Relaxed structures: PtGa2 with Zn on 3 of 14 Ga sites

The cell and atoms relaxed within their starting symmetry. The learned potential PET-MAD chose the sites of any additives.

The crystal (Ga11Pt7Zn3), relaxed in r2SCAN:
{"group": "R3", "cell": {"a": 11.081, "c": 10.272}, "sites": [["Ga", "3a", 0, 0, 0.4719], ["Ga", "3a", 0, 0, 0.9663], ["Ga", "9b", 0.0456, 0.8034, 0.1295], ["Ga", "9b", 0.1424, 0.4274, 0.9633], ["Ga", "9b", 0.1437, 0.4274, 0.4636], ["Pt", "3a", 0, 0, 0.7194], ["Pt", "9b", 0.0481, 0.8137, 0.3783], ["Pt", "9b", 0.1425, 0.431, 0.7153], ["Zn", "9b", 0.0483, 0.8097, 0.6309]]}
